Relaxed surfaces of PtSe2Rb2 (Immm)

Miller indices refer to the conventional cell with roughly a = 10.1 Å, b = 7.6 Å, c = 3.7 Å. A slab's termination, or an adsorbate's site, needn't be the most stable one. Unless it was free, the lattice is the bulk crystal's, which may come from another functional.

A (110) slab (3 Pt, 6 Rb and 6 Se atoms), relaxed in r2SCAN+rVV10:
15
Lattice="3.7806 0 0 1.8903 6.2875 0 0 0 31.6384" pbc="T T F"
Rb 1.89 2.054 8.052
Se 1.89 5.488 8.428
Pt 3.781 4.555 9.76
Se 1.89 3.579 11.07
Rb 3.781 0.679 11.62
Rb 3.781 3.85 13.984
Se 1.89 0.976 14.524
Pt 0 0 15.819
Se 3.781 5.311 17.115
Rb 1.89 2.437 17.654
Rb 1.89 5.609 20.019
Se 3.781 2.709 20.569
Pt 1.89 1.733 21.879
Se 3.781 0.8 23.21
Rb 3.781 4.233 23.586

A (130) slab (6 Pt, 12 Rb and 12 Se atoms), relaxed in r2SCAN+rVV10 with the first 14 atoms held:
30
Lattice="3.7806 0 0 1.8903 15.5471 0 0 0 31.2594" pbc="T T F"
Rb 1.89 12.71 12.707
Se 3.781 4.354 12.834
Se 1.89 9.359 13.541
Rb 3.781 1.003 13.668
Pt 1.89 3.959 14.409
Rb 3.781 6.916 15.149
Se 3.781 14.107 15.276
Se 3.781 3.565 15.983
Rb 3.781 10.756 16.11
Pt 1.89 13.713 16.851
Rb 1.89 1.122 17.591
Se 1.89 8.313 17.718
Se 3.781 13.318 18.425
Rb 1.89 4.962 18.553
Se 1.89 0.263 8.094
Rb 3.781 12.579 8.876
Pt 1.89 15.437 9.681
Rb 1.89 2.676 10.311
Se 1.89 10.098 10.366
Se 3.781 15.058 11.271
Rb 1.89 6.899 11.353
Pt 3.781 9.749 11.954
Pt 3.781 7.923 19.305
Rb 1.89 10.773 19.907
Se 3.781 2.614 19.989
Se 1.89 7.574 20.893
Rb 1.89 14.996 20.949
Pt 1.89 2.235 21.579
Rb 3.781 5.093 22.383
Se 3.781 1.862 23.166
